Relaxed structures from a DFT study of these cases:
- the reaction O-H* + Ru(PhEt)(Et-chd) → O-Ru(PhEt)(Et-chd·H)* (Ru(PhEt)(Et-chd) = (1-ethyl-1,4-cyclohexadiene)(ethylbenzene)ruthenium) on Cu2O(100) with 5.6 bridging OH per nm² (a model of copper's native oxide)
- the reaction Ru(PhEt)(Et-chd) → Ru(PhEt)* + Et-chd (Ru(PhEt)(Et-chd) = (1-ethyl-1,4-cyclohexadiene)(ethylbenzene)ruthenium) on Cu2O(100) with 5.6 bridging OH per nm² (a model of copper's native oxide)
- the reaction O-H* + Ru(PhEt)(Et-chd) → O-Ru(Et-chd)(PhEt·H)* (Ru(PhEt)(Et-chd) = (1-ethyl-1,4-cyclohexadiene)(ethylbenzene)ruthenium) on Cu2O(100) with 5.6 bridging OH per nm² (a model of copper's native oxide)
- the reaction Ru(PhEt)(Et-chd) → C16H21Ru* + H* (by C-H scission; Ru(PhEt)(Et-chd) = (1-ethyl-1,4-cyclohexadiene)(ethylbenzene)ruthenium) on Cu2O(100) with 5.6 bridging OH per nm² (a model of copper's native oxide)
- (1-ethyl-1,4-cyclohexadiene)(ethylbenzene)ruthenium adsorbed on Cu2O(100) with 5.6 bridging OH per nm² (a model of copper's native oxide)

They can include metastable forms and reference structures, such as a clean host or a free molecule. Learned potentials proposed many of the starting structures, and made any amorphous part.

A slab (C16Cu64H38O40Ru), relaxed in r2SCAN+rVV10 with the first 56 atoms held:
159
Lattice="11.9648 0 0 0 11.9648 0 0 0 32.5" pbc="T T F"
H 2.984 0.804 6.008
H 8.967 0.816 6.012
H 5.975 3.802 6.002
H 11.955 3.81 6.005
H 2.991 6.791 6.003
H 8.97 6.787 6
H -0.001 9.783 6.015
H 5.982 9.79 6.003
O 5.976 2.989 6.521
O 11.957 2.994 6.521
O 2.989 5.976 6.522
O 8.971 5.975 6.521
O 5.98 8.975 6.521
O 11.962 8.967 6.53
O 2.984 11.954 6.526
O 8.966 11.963 6.525
Cu 1.565 0.014 7.71
Cu 4.402 0.014 7.711
Cu 7.549 0.019 7.712
Cu 10.384 0.017 7.71
Cu 1.411 3.013 7.706
Cu 4.558 3.011 7.706
Cu 7.394 3.013 7.707
Cu 10.54 3.014 7.707
Cu 1.57 6.001 7.706
Cu 4.406 5.999 7.708
Cu 7.552 5.999 7.706
Cu 10.388 6.001 7.708
Cu 1.416 8.988 7.714
Cu 4.563 8.997 7.706
Cu 7.397 8.995 7.708
Cu 10.542 8.988 7.713
O 5.975 0.001 8.656
O 2.984 2.988 8.651
O 8.967 2.99 8.653
O 5.98 5.982 8.652
O 11.962 5.983 8.652
O 2.992 8.972 8.655
O 8.968 8.971 8.656
O 11.957 11.963 8.655
Cu 2.983 1.487 9.714
Cu 5.978 1.505 9.71
Cu 8.969 1.488 9.714
Cu 11.958 1.503 9.708
Cu 2.985 4.491 9.708
Cu 5.98 4.481 9.716
Cu 8.97 4.493 9.71
Cu 11.96 4.482 9.714
Cu 2.989 7.469 9.715
Cu 5.978 7.486 9.708
Cu 8.969 7.469 9.718
Cu 11.961 7.485 9.71
Cu 2.986 10.476 9.71
Cu 5.977 10.464 9.718
Cu 8.969 10.476 9.71
Cu 11.958 10.46 9.715
O 3.054 0.003 10.797
O 0.007 2.99 10.789
O 5.983 2.987 10.778
O 3.088 5.979 10.787
O 8.984 5.974 10.792
O 5.989 8.969 10.795
O 11.891 8.97 10.786
O 8.831 11.961 10.79
Cu 1.473 0.028 11.749
Cu 7.462 2.948 11.849
Cu 10.459 2.939 11.842
Cu 1.528 3.065 11.832
Cu 1.584 5.998 11.838
Cu 10.532 5.955 11.794
Cu 1.455 8.981 11.803
Cu 10.364 11.959 11.799
Cu 4.515 3.055 11.863
Cu 4.566 6.035 11.894
Cu 7.529 6.038 11.916
Cu 7.446 8.938 11.915
Cu 4.49 8.976 11.862
Cu 10.403 8.978 11.876
Cu 7.406 11.837 11.961
Cu 4.495 11.866 11.956
O 11.91 0.031 12.785
O 8.949 2.89 12.907
O 3.029 3.161 12.916
O 0.068 5.968 12.87
O 2.951 9.018 12.864
O 6.048 6.087 12.997
O 8.93 8.924 12.99
O 5.951 11.721 13.092
Cu 2.723 10.646 13.71
Cu 2.766 1.564 13.764
Cu 11.936 1.585 13.78
Cu 0.086 4.378 13.803
Cu 6.025 4.423 13.781
Cu 9.225 4.455 13.812
Cu 9.329 7.305 13.776
Cu 0.091 7.573 13.791
Cu 11.939 10.426 13.758
Cu 9.024 1.338 13.888
Cu 5.998 1.415 13.872
Cu 2.991 4.696 13.93
Cu 2.932 7.458 13.857
Cu 9.063 10.51 13.91
Cu 5.65 7.581 14.025
Cu 5.733 10.208 14.156
O 2.317 0.129 14.821
O 6.012 2.95 14.911
O 9.561 5.869 14.948
O 0.003 2.976 15.015
O 0.042 9.013 14.967
O 2.839 6.095 15.13
O 9.121 11.919 15.114
H 10.492 5.813 15.208
O 5.325 8.84 15.295
H 6.821 2.948 15.438
H 0.887 9.059 15.435
H 0.835 2.927 15.503
H 7.583 6.808 15.454
H 9.997 11.941 15.521
H 2.865 0.111 15.613
H 3.624 6.212 15.682
H 3.09 9.397 15.712
H 9.341 8.439 15.95
H 4.495 11.207 15.889
H 5.63 5.458 16.118
H 6.984 11.088 16.427
C 7.252 6.859 16.484
C 3.128 9.73 16.755
C 6.101 6.106 16.852
C 4.157 10.874 16.88
H 5.731 1.21 16.982
C 9.213 8.406 17.037
H 2.123 10.081 17.044
Ru 5.659 8.278 17.314
H 10.498 6.69 17.368
C 7.942 7.692 17.375
H 11.343 8.246 17.37
H 9.147 9.447 17.372
H 3.724 11.749 17.39
H 7.405 1.296 17.523
C 6.63 11.245 17.455
H 2.945 7.705 17.563
C 3.565 8.6 17.648
C 6.454 0.783 17.681
C 10.43 7.735 17.676
C 5.373 10.446 17.665
H 7.416 10.864 18.116
C 5.605 6.186 18.169
H 4.737 5.609 18.465
C 7.331 7.855 18.647
H 6.112 0.997 18.698
H 10.363 7.756 18.767
C 5.134 9.725 18.847
C 6.231 7.054 19.079
C 3.754 9.153 19.057
H 7.762 8.568 19.342
H 2.993 9.893 19.363
H 5.854 9.769 19.66
H 3.772 8.366 19.814
H 5.833 7.177 20.078

A slab (Cu64H16O40), relaxed in r2SCAN+rVV10 with the first 56 atoms held:
120
Lattice="11.9648 0 0 0 11.9648 0 0 0 32.5" pbc="T T F"
H 2.984 0.804 6.008
H 8.967 0.816 6.012
H 5.975 3.802 6.002
H 11.955 3.81 6.005
H 2.991 6.791 6.003
H 8.97 6.787 6
H -0.001 9.783 6.015
H 5.982 9.79 6.003
O 5.976 2.989 6.521
O 11.957 2.994 6.521
O 2.989 5.976 6.522
O 8.971 5.975 6.521
O 5.98 8.975 6.521
O 11.962 8.967 6.53
O 2.984 11.954 6.526
O 8.966 11.963 6.525
Cu 1.565 0.014 7.71
Cu 4.402 0.014 7.711
Cu 7.549 0.019 7.712
Cu 10.384 0.017 7.71
Cu 1.411 3.013 7.706
Cu 4.558 3.011 7.706
Cu 7.394 3.013 7.707
Cu 10.54 3.014 7.707
Cu 1.57 6.001 7.706
Cu 4.406 5.999 7.708
Cu 7.552 5.999 7.706
Cu 10.388 6.001 7.708
Cu 1.416 8.988 7.714
Cu 4.563 8.997 7.706
Cu 7.397 8.995 7.708
Cu 10.542 8.988 7.713
O 5.975 0.001 8.656
O 2.984 2.988 8.651
O 8.967 2.99 8.653
O 5.98 5.982 8.652
O 11.962 5.983 8.652
O 2.992 8.972 8.655
O 8.968 8.971 8.656
O 11.957 11.963 8.655
Cu 2.983 1.487 9.714
Cu 5.978 1.505 9.71
Cu 8.969 1.488 9.714
Cu 11.958 1.503 9.708
Cu 2.985 4.491 9.708
Cu 5.98 4.481 9.716
Cu 8.97 4.493 9.71
Cu 11.96 4.482 9.714
Cu 2.989 7.469 9.715
Cu 5.978 7.486 9.708
Cu 8.969 7.469 9.718
Cu 11.961 7.485 9.71
Cu 2.986 10.476 9.71
Cu 5.977 10.464 9.718
Cu 8.969 10.476 9.71
Cu 11.958 10.46 9.715
O 5.971 2.99 10.792
O 11.959 2.99 10.788
O 2.991 5.977 10.787
O 8.972 5.977 10.793
O 5.982 8.971 10.788
O 11.963 8.97 10.792
O 2.989 11.962 10.79
O 8.97 11.962 10.791
Cu 1.479 2.985 11.872
Cu 4.48 2.986 11.868
Cu 7.461 2.986 11.869
Cu 10.462 2.986 11.857
Cu 1.504 5.977 11.866
Cu 4.481 5.973 11.864
Cu 7.483 5.974 11.87
Cu 10.47 5.984 11.86
Cu 1.493 8.968 11.862
Cu 4.495 8.968 11.865
Cu 7.474 8.968 11.861
Cu 10.474 8.967 11.87
Cu 1.502 11.958 11.867
Cu 4.48 11.962 11.866
Cu 7.482 11.961 11.869
Cu 10.467 11.952 11.859
O 2.98 2.984 12.93
O 8.965 2.984 12.929
O 0.003 5.987 12.925
O 5.982 5.973 12.928
O 2.995 8.967 12.923
O 8.972 8.967 12.927
O 0 11.949 12.925
O 5.982 11.962 12.929
Cu 2.984 1.413 13.877
Cu 9.005 1.414 13.882
Cu 5.999 1.569 13.876
Cu 11.935 1.561 13.865
Cu 5.999 4.403 13.876
Cu 11.938 4.41 13.865
Cu 2.985 4.555 13.877
Cu 9.004 4.556 13.881
Cu 3 7.398 13.875
Cu 8.984 7.391 13.867
Cu 5.997 7.547 13.873
Cu 0.021 7.556 13.878
Cu 0.02 10.38 13.877
Cu 5.997 10.388 13.874
Cu 2.999 10.536 13.875
Cu 8.982 10.545 13.867
O 11.956 2.985 15.041
O 5.978 2.985 15.061
O 2.936 5.979 15.052
O 8.983 5.978 15.064
O 5.972 8.968 15.055
O 11.947 8.968 15.07
O 2.934 11.955 15.052
O 8.98 11.956 15.065
H 3.716 0.001 15.616
H 6.787 2.986 15.589
H 11.144 2.986 15.563
H 3.719 5.968 15.615
H 9.806 6.008 15.568
H 0.788 8.968 15.601
H 6.779 8.968 15.585
H 9.802 11.926 15.57

A slab (C16Cu64H38O40Ru), relaxed in r2SCAN+rVV10 with the first 56 atoms held:
159
Lattice="11.9648 0 0 0 11.9648 0 0 0 32.5" pbc="T T F"
H 2.984 0.804 6.008
H 8.967 0.816 6.012
H 5.975 3.802 6.002
H 11.955 3.81 6.005
H 2.991 6.791 6.003
H 8.97 6.787 6
H -0.001 9.783 6.015
H 5.982 9.79 6.003
O 5.976 2.989 6.521
O 11.957 2.994 6.521
O 2.989 5.976 6.522
O 8.971 5.975 6.521
O 5.98 8.975 6.521
O 11.962 8.967 6.53
O 2.984 11.954 6.526
O 8.966 11.963 6.525
Cu 1.565 0.014 7.71
Cu 4.402 0.014 7.711
Cu 7.549 0.019 7.712
Cu 10.384 0.017 7.71
Cu 1.411 3.013 7.706
Cu 4.558 3.011 7.706
Cu 7.394 3.013 7.707
Cu 10.54 3.014 7.707
Cu 1.57 6.001 7.706
Cu 4.406 5.999 7.708
Cu 7.552 5.999 7.706
Cu 10.388 6.001 7.708
Cu 1.416 8.988 7.714
Cu 4.563 8.997 7.706
Cu 7.397 8.995 7.708
Cu 10.542 8.988 7.713
O 5.975 0.001 8.656
O 2.984 2.988 8.651
O 8.967 2.99 8.653
O 5.98 5.982 8.652
O 11.962 5.983 8.652
O 2.992 8.972 8.655
O 8.968 8.971 8.656
O 11.957 11.963 8.655
Cu 2.983 1.487 9.714
Cu 5.978 1.505 9.71
Cu 8.969 1.488 9.714
Cu 11.958 1.503 9.708
Cu 2.985 4.491 9.708
Cu 5.98 4.481 9.716
Cu 8.97 4.493 9.71
Cu 11.96 4.482 9.714
Cu 2.989 7.469 9.715
Cu 5.978 7.486 9.708
Cu 8.969 7.469 9.718
Cu 11.961 7.485 9.71
Cu 2.986 10.476 9.71
Cu 5.977 10.464 9.718
Cu 8.969 10.476 9.71
Cu 11.958 10.46 9.715
O 5.934 2.99 10.782
O 11.946 2.989 10.791
O 2.921 5.98 10.792
O 9.069 5.979 10.796
O 0.015 8.97 10.778
O 5.974 8.971 10.792
O 2.914 11.959 10.792
O 9.048 11.96 10.794
Cu 4.432 2.991 11.838
Cu 7.444 2.989 11.82
Cu 4.462 5.99 11.802
Cu 7.533 5.98 11.81
Cu 7.501 8.958 11.82
Cu 4.447 11.948 11.811
Cu 7.508 11.954 11.806
Cu 1.475 0.079 11.945
Cu 10.502 0.061 11.938
Cu 1.478 2.994 11.851
Cu 10.452 2.989 11.869
Cu 10.52 5.912 11.944
Cu 1.481 8.965 11.866
Cu 4.469 8.968 11.85
Cu 10.504 8.959 11.852
Cu 1.485 5.894 11.952
O 5.995 5.999 12.828
O 5.977 11.936 12.837
O 2.956 3 12.93
O 8.922 2.99 12.891
O 9.005 8.948 12.889
O 2.97 8.967 12.922
O 0.009 0.139 13.055
O 0.023 5.834 13.071
Cu 3.172 1.367 13.776
Cu 8.856 1.379 13.8
Cu 5.962 1.56 13.781
Cu 5.983 4.415 13.779
Cu 3.219 4.625 13.777
Cu 8.884 4.591 13.825
Cu 6.013 7.567 13.796
Cu 5.993 10.362 13.798
Cu 8.858 10.515 13.824
Cu 3.143 7.411 13.867
Cu 8.887 7.393 13.851
Cu 11.901 7.473 13.886
Cu 3.102 10.531 13.862
Cu 11.897 10.476 13.889
Cu 11.59 1.607 14.114
Cu 11.568 4.347 14.097
O 5.928 2.988 14.972
O 3.317 5.999 15.038
O 8.707 5.999 15.048
O 6.028 8.964 15.025
O 11.803 8.976 14.96
O 8.636 11.92 14.998
O 3.223 11.951 15.029
H 1.883 2.898 15.182
O 11.19 2.978 15.217
H 7.712 11.922 15.286
H 4.205 6.021 15.418
H 7.794 6 15.366
H 6.739 2.982 15.496
H 6.892 8.97 15.459
H 4.09 11.937 15.454
H 0.567 8.978 15.591
H 8.807 3.092 15.779
H 1.277 5.09 16.04
C 2.141 3.051 16.235
H 3.24 3.153 16.282
H 9.849 1.019 16.487
H 1.661 0.904 16.609
C 1.397 4.259 16.724
H 1.248 7.07 16.848
C 8.881 3.008 16.868
H 9.682 5.116 16.941
C 1.6 1.901 17.031
H 11.534 6.592 17.099
C 9.727 1.806 17.218
H 7.864 2.952 17.299
Ru 11.593 3.067 17.367
C 9.702 4.146 17.42
H 10.239 10.969 17.355
H 11.854 11.657 17.401
C 0.481 6.908 17.61
C 11.053 11.254 18.024
C 1.167 4.495 18.081
H 0.282 7.864 18.098
C 1.354 2.053 18.391
C 10.134 1.626 18.523
H 11.418 10.347 18.509
C 0.943 5.875 18.631
C 10.166 3.96 18.734
C 1.117 3.342 18.942
H 1.189 1.184 19.015
C 10.598 0.305 19.063
H 1.903 6.195 19.057
H 10.546 4.803 19.295
C 9.745 2.721 19.491
H 0.252 5.834 19.477
H 9.748 11.859 19.629
H 8.672 2.699 19.744
H 11.376 0.468 19.817
H 0.895 3.46 19.996
H 10.304 2.626 20.426

A slab (C16Cu64H38O40Ru), relaxed in r2SCAN+rVV10 with the first 56 atoms held:
159
Lattice="11.9648 0 0 0 11.9648 0 0 0 32.5" pbc="T T F"
H 2.984 0.804 6.008
H 8.967 0.816 6.012
H 5.975 3.802 6.002
H 11.955 3.81 6.005
H 2.991 6.791 6.003
H 8.97 6.787 6
H -0.001 9.783 6.015
H 5.982 9.79 6.003
O 5.976 2.989 6.521
O 11.957 2.994 6.521
O 2.989 5.976 6.522
O 8.971 5.975 6.521
O 5.98 8.975 6.521
O 11.962 8.967 6.53
O 2.984 11.954 6.526
O 8.966 11.963 6.525
Cu 1.565 0.014 7.71
Cu 4.402 0.014 7.711
Cu 7.549 0.019 7.712
Cu 10.384 0.017 7.71
Cu 1.411 3.013 7.706
Cu 4.558 3.011 7.706
Cu 7.394 3.013 7.707
Cu 10.54 3.014 7.707
Cu 1.57 6.001 7.706
Cu 4.406 5.999 7.708
Cu 7.552 5.999 7.706
Cu 10.388 6.001 7.708
Cu 1.416 8.988 7.714
Cu 4.563 8.997 7.706
Cu 7.397 8.995 7.708
Cu 10.542 8.988 7.713
O 5.975 0.001 8.656
O 2.984 2.988 8.651
O 8.967 2.99 8.653
O 5.98 5.982 8.652
O 11.962 5.983 8.652
O 2.992 8.972 8.655
O 8.968 8.971 8.656
O 11.957 11.963 8.655
Cu 2.983 1.487 9.714
Cu 5.978 1.505 9.71
Cu 8.969 1.488 9.714
Cu 11.958 1.503 9.708
Cu 2.985 4.491 9.708
Cu 5.98 4.481 9.716
Cu 8.97 4.493 9.71
Cu 11.96 4.482 9.714
Cu 2.989 7.469 9.715
Cu 5.978 7.486 9.708
Cu 8.969 7.469 9.718
Cu 11.961 7.485 9.71
Cu 2.986 10.476 9.71
Cu 5.977 10.464 9.718
Cu 8.969 10.476 9.71
Cu 11.958 10.46 9.715
O 6.033 2.994 10.789
O 11.946 2.99 10.783
O 2.962 5.978 10.796
O 8.992 5.98 10.79
O 6.088 8.966 10.789
O 11.954 8.971 10.786
O 2.749 11.961 10.777
O 9.068 11.961 10.798
Cu 4.331 11.936 11.706
Cu 7.463 11.938 11.711
Cu 1.532 3.019 11.758
Cu 4.502 2.985 11.81
Cu 10.446 2.984 11.837
Cu 4.487 5.976 11.839
Cu 1.499 8.949 11.827
Cu 4.552 8.947 11.804
Cu 7.531 2.955 11.87
Cu 1.47 5.958 11.888
Cu 7.501 5.98 11.864
Cu 10.459 5.965 11.896
Cu 7.579 8.988 11.891
Cu 10.521 9.004 11.923
Cu 1.347 0.04 11.996
Cu 10.461 0.037 12.024
O 5.885 11.91 12.667
O 3.028 8.924 12.836
O 2.989 2.974 12.864
O 5.991 5.98 12.914
O 9.016 2.889 12.97
O 11.939 5.934 12.982
O 9.061 9.054 13.015
O 11.897 0.125 13.2
Cu 5.878 1.506 13.688
Cu 0.118 4.27 13.74
Cu 5.888 10.376 13.721
Cu 8.535 1.266 13.779
Cu 3.187 1.377 13.761
Cu 5.961 4.38 13.822
Cu 8.93 4.52 13.821
Cu 3.077 4.55 13.81
Cu 3.082 7.367 13.809
Cu 3.098 10.503 13.778
Cu 8.583 10.65 13.834
Cu 8.952 7.433 13.87
Cu 0.21 7.503 13.899
Cu 5.986 7.564 13.852
Cu 0.288 10.399 13.912
H 0.316 1.85 14.145
Cu 10.76 0.318 14.736
O 0.401 2.666 14.687
O 5.821 2.908 14.928
O 7.679 11.925 14.898
O 3.12 5.964 15.011
O 8.948 5.96 14.988
O 0.42 8.93 15.045
O 5.853 9.007 14.999
O 3.204 11.922 14.959
H 1.303 8.892 15.434
H 4.054 11.895 15.418
H 6.596 2.828 15.502
H 3.967 5.957 15.474
H 8.139 5.954 15.514
H 6.642 9.098 15.548
H 0.012 2.442 15.571
H 8.174 0.003 15.733
H 9.605 2.922 15.686
H 8.854 9.809 16.075
H 2.133 1.602 16.238
H 2.219 3.921 16.346
C 10.068 0.899 16.386
H 8.211 2.138 16.442
C 9.318 2.241 16.496
H 11.803 4.669 16.604
H 0.979 6.007 16.795
H 11.122 10.406 16.827
C 9.137 9.638 17.122
C 1.729 1.556 17.241
C 0.636 5.069 17.237
H 9.434 8.589 17.206
H 1.584 11.367 17.196
C 1.797 4.085 17.341
C 9.912 0.061 17.53
C 10.289 10.565 17.52
H 8.253 9.8 17.747
C 1.432 0.289 17.8
C 9.81 2.759 17.818
C 1.462 2.747 17.944
H 2.598 4.538 17.938
Ru 11.515 1.475 18.005
H 9.955 3.824 17.968
H 0.197 5.288 18.212
H 7.91 0.616 18.34
H 10.635 10.278 18.519
C 8.975 0.554 18.629
C 9.63 1.883 18.919
C 1.009 0.182 19.151
C 0.919 2.629 19.259
H 9.037 11.857 19.497
H 0.842 11.176 19.599
H 0.666 3.524 19.817
C 0.763 1.357 19.879
H 9.671 2.26 19.936
H 0.39 1.301 20.894

A slab (Cu64H16O40), relaxed in r2SCAN+rVV10 with the first 56 atoms held:
120
Lattice="11.9648 0 0 0 11.9648 0 0 0 32.5" pbc="T T F"
H 2.984 0.804 6.008
H 8.967 0.816 6.012
H 5.975 3.802 6.002
H 11.955 3.81 6.005
H 2.991 6.791 6.003
H 8.97 6.787 6
H 5.982 9.79 6.003
H 11.963 9.783 6.015
O 5.976 2.989 6.521
O 11.957 2.994 6.521
O 2.989 5.976 6.522
O 8.971 5.975 6.521
O 5.98 8.975 6.521
O 11.962 8.967 6.53
O 2.984 11.954 6.526
O 8.966 11.963 6.525
Cu 1.565 0.014 7.71
Cu 4.402 0.014 7.711
Cu 7.549 0.019 7.711
Cu 10.384 0.017 7.71
Cu 1.411 3.013 7.706
Cu 4.558 3.011 7.706
Cu 7.394 3.013 7.707
Cu 10.54 3.014 7.707
Cu 1.57 6.001 7.707
Cu 4.406 5.999 7.708
Cu 7.552 5.999 7.706
Cu 10.388 6.001 7.708
Cu 1.416 8.988 7.714
Cu 4.563 8.997 7.707
Cu 7.397 8.995 7.708
Cu 10.542 8.988 7.713
O 5.975 0.001 8.656
O 2.984 2.989 8.651
O 8.967 2.991 8.653
O 5.98 5.982 8.652
O 11.962 5.983 8.652
O 2.992 8.972 8.655
O 8.968 8.971 8.656
O 11.957 11.963 8.655
Cu 2.983 1.487 9.713
Cu 5.978 1.505 9.71
Cu 8.969 1.488 9.714
Cu 11.959 1.503 9.708
Cu 2.985 4.491 9.708
Cu 5.98 4.481 9.716
Cu 8.97 4.493 9.71
Cu 11.96 4.482 9.714
Cu 2.989 7.469 9.715
Cu 5.978 7.486 9.708
Cu 8.969 7.469 9.718
Cu 11.961 7.485 9.71
Cu 2.986 10.476 9.71
Cu 5.977 10.463 9.717
Cu 8.969 10.476 9.71
Cu 11.958 10.46 9.715
O -0.001 2.99 10.788
O 5.984 2.99 10.792
O 2.985 5.977 10.789
O 8.969 5.978 10.792
O 0.003 8.97 10.792
O 5.983 8.97 10.79
O 2.983 11.962 10.791
O 8.971 11.962 10.791
Cu 1.492 2.986 11.861
Cu 4.494 2.987 11.867
Cu 7.477 2.986 11.865
Cu 10.477 2.986 11.868
Cu 1.498 5.976 11.868
Cu 4.479 5.975 11.862
Cu 7.48 5.976 11.869
Cu 10.462 5.977 11.865
Cu 1.496 8.967 11.865
Cu 4.495 8.967 11.869
Cu 7.477 8.968 11.862
Cu 10.48 8.967 11.87
Cu 1.496 11.959 11.871
Cu 4.478 11.96 11.861
Cu 7.481 11.96 11.867
Cu 10.463 11.958 11.865
O 2.992 2.986 12.925
O 8.978 2.986 12.929
O 5.978 5.975 12.927
O 11.962 5.977 12.929
O 2.996 8.966 12.93
O 8.977 8.966 12.927
O 5.979 11.961 12.924
O 11.961 11.957 12.932
Cu 3.004 1.413 13.872
Cu 8.983 1.412 13.873
Cu 0.023 1.567 13.876
Cu 6 1.568 13.872
Cu 0.023 4.405 13.875
Cu 5.999 4.402 13.873
Cu 3.013 4.558 13.873
Cu 8.981 4.56 13.874
Cu 3.015 7.392 13.875
Cu 8.98 7.394 13.874
Cu 0.023 7.549 13.877
Cu 5.997 7.55 13.871
Cu 0.023 10.384 13.878
Cu 5.998 10.388 13.871
Cu 3.008 10.54 13.873
Cu 8.983 10.54 13.872
O 0 2.986 15.059
O 5.974 2.984 15.06
O 2.991 5.974 15.061
O 8.946 5.977 15.06
O 0 8.966 15.063
O 5.97 8.969 15.055
O 2.978 11.96 15.057
O 8.95 11.958 15.057
H 0.811 2.987 15.582
H 6.784 2.984 15.585
H 3.802 5.973 15.584
H 9.751 5.978 15.592
H 0.812 8.965 15.585
H 6.78 8.969 15.581
H 3.787 11.961 15.583
H 9.757 11.957 15.587

A slab (C8Cu64H26O40Ru), relaxed in r2SCAN+rVV10 with the first 56 atoms held:
139
Lattice="11.9648 0 0 0 11.9648 0 0 0 32.5" pbc="T T F"
H 2.984 0.804 6.008
H 8.967 0.816 6.012
H 5.975 3.802 6.002
H 11.955 3.81 6.005
H 2.991 6.791 6.003
H 8.97 6.787 6
H 5.982 9.79 6.003
H 11.963 9.783 6.015
O 5.976 2.989 6.521
O 11.957 2.994 6.521
O 2.989 5.976 6.522
O 8.971 5.975 6.521
O 5.98 8.975 6.521
O 11.962 8.967 6.53
O 2.984 11.954 6.526
O 8.966 11.963 6.525
Cu 1.565 0.014 7.71
Cu 4.402 0.014 7.711
Cu 7.549 0.019 7.711
Cu 10.384 0.017 7.71
Cu 1.411 3.013 7.706
Cu 4.558 3.011 7.706
Cu 7.394 3.013 7.707
Cu 10.54 3.014 7.707
Cu 1.57 6.001 7.707
Cu 4.406 5.999 7.708
Cu 7.552 5.999 7.706
Cu 10.388 6.001 7.708
Cu 1.416 8.988 7.714
Cu 4.563 8.997 7.707
Cu 7.397 8.995 7.708
Cu 10.542 8.988 7.713
O 5.975 0.001 8.656
O 2.984 2.989 8.651
O 8.967 2.991 8.653
O 5.98 5.982 8.652
O 11.962 5.983 8.652
O 2.992 8.972 8.655
O 8.968 8.971 8.656
O 11.957 11.963 8.655
Cu 2.983 1.487 9.713
Cu 5.978 1.505 9.71
Cu 8.969 1.488 9.714
Cu 11.959 1.503 9.708
Cu 2.985 4.491 9.708
Cu 5.98 4.481 9.716
Cu 8.97 4.493 9.71
Cu 11.96 4.482 9.714
Cu 2.989 7.469 9.715
Cu 5.978 7.486 9.708
Cu 8.969 7.469 9.718
Cu 11.961 7.485 9.71
Cu 2.986 10.476 9.71
Cu 5.977 10.463 9.717
Cu 8.969 10.476 9.71
Cu 11.958 10.46 9.715
O 0.01 2.991 10.789
O 5.977 2.993 10.795
O 3.018 5.976 10.791
O 8.958 5.979 10.791
O 0.001 8.971 10.793
O 5.986 8.969 10.787
O 2.955 11.961 10.784
O 8.987 11.96 10.797
Cu 10.476 5.903 11.815
Cu 1.542 8.951 11.789
Cu 10.454 8.989 11.827
Cu 4.461 11.959 11.828
Cu 7.467 11.951 11.833
Cu 1.498 0.019 11.902
Cu 10.486 0.064 11.871
Cu 10.488 2.947 11.871
Cu 1.497 2.987 11.874
Cu 4.488 2.984 11.876
Cu 7.477 2.977 11.864
Cu 1.521 5.912 11.854
Cu 4.511 5.974 11.866
Cu 7.481 5.971 11.877
Cu 4.5 8.968 11.867
Cu 7.464 8.952 11.88
O 0.013 0.14 12.949
O 8.984 2.932 12.926
O 2.99 2.982 12.948
O 11.963 5.84 12.887
O 2.992 8.97 12.915
O 8.977 8.992 12.916
O 5.957 11.963 12.885
O 5.999 5.982 12.955
Cu 0.138 7.466 13.71
Cu 5.921 1.578 13.84
Cu 9.046 4.529 13.824
Cu 5.994 10.384 13.837
Cu 3.065 1.399 13.884
Cu 8.663 1.392 13.878
Cu 0.061 4.337 13.935
Cu 5.974 4.399 13.887
Cu 3.072 4.56 13.884
Cu 3.072 7.392 13.857
Cu 6.021 7.566 13.881
Cu 3.146 10.539 13.854
Cu 0.074 1.64 13.987
Cu 9.161 7.517 13.965
Cu 8.776 10.507 13.995
Cu 11.163 11.008 14.239
O 0.337 9.049 14.601
O 9.121 5.968 14.98
O 8.252 0.04 15.075
O 5.887 2.978 15.065
O 3.141 5.987 15.064
O 6.075 8.986 15.067
H 1.139 9.075 15.139
O 3.122 11.935 15.065
O 0.077 3.015 15.226
H 6.966 9.023 15.442
H 9.952 5.932 15.471
H 4.012 5.987 15.485
H 3.962 11.96 15.542
H 6.698 2.935 15.587
H 8.983 0.038 15.709
H 0.926 3.024 15.685
Ru 10.539 9.205 15.758
H 0.335 5.866 16.299
H 8.121 7.895 16.954
H 1.525 7.942 17.1
H 8.175 10.387 17.13
C 9.056 8.397 17.182
C 0.685 5.98 17.331
C 9.082 9.814 17.276
H 1.674 5.525 17.375
H 10.109 6.523 17.485
C 10.197 7.6 17.471
C 10.324 10.46 17.496
C 11.445 8.222 17.597
C 11.501 9.661 17.579
H 0.504 10.149 17.646
H 10.396 11.538 17.561
C 0.765 7.448 17.718
H 0.018 5.417 17.986
H 1.126 7.548 18.749
